Relaxed surfaces of Sc2Os (I4/mcm)

Miller indices refer to the conventional cell with roughly a = 6.4 Å, c = 5.7 Å. A slab's termination, or an adsorbate's site, needn't be the most stable one. Unless it was free, the lattice is the bulk crystal's, which may come from another functional.

A (101) slab (8 Os and 16 Sc atoms), relaxed in r2SCAN:
24
Lattice="5.3872 0 0 -1.6361 5.1327 0 0 0 30.6831" pbc="T T F"
Sc 0.631 2.074 7.533
Os -0.851 4.57 7.864
Sc 1.811 4.967 8.075
Sc 3.564 2.753 9.588
Os 0.885 3.282 9.928
Sc 1.095 0.535 10.188
Sc 2.149 4.886 11.81
Os 2.462 2.15 12.055
Sc -0.249 2.671 12.394
Sc 1.412 0.416 13.952
Os 4.102 0.947 14.263
Sc 2.761 3.338 14.542
Sc 0.033 2.494 16.142
Os -1.309 4.885 16.42
Sc 3.017 0.284 16.732
Sc 3.043 3.162 18.289
Os 0.331 3.683 18.628
Sc 0.645 0.947 18.873
Sc 3.335 0.165 20.496
Os 1.909 2.551 20.755
Sc -0.771 3.08 21.095
Sc 0.982 0.865 22.608
Os 3.644 1.263 22.819
Sc 2.162 3.759 23.15
